Relaxed crystal structures

Y12Ni6Sb (Im-3), relaxed in r2SCAN:
{"group": "Im-3", "cell": {"a": 9.74}, "sites": [["Y", "24g", 0, 0.1891, 0.3064], ["Ni", "12e", 0.1214, 0, 0.5], ["Sb", "2a", 0, 0, 0]]}

La12MgNi6 (Im-3), relaxed in r2SCAN:
{"group": "Im-3", "cell": {"a": 10.255}, "sites": [["La", "24g", 0, 0.1839, 0.3131], ["Mg", "2a", 0, 0, 0], ["Ni", "12e", 0.1249, 0, 0.5]]}

La12Ni6Ag (Im-3), relaxed in r2SCAN:
{"group": "Im-3", "cell": {"a": 10.149}, "sites": [["La", "24g", 0, 0.1834, 0.3092], ["Ni", "12e", 0.127, 0, 0.5], ["Ag", "2a", 0, 0, 0]]}
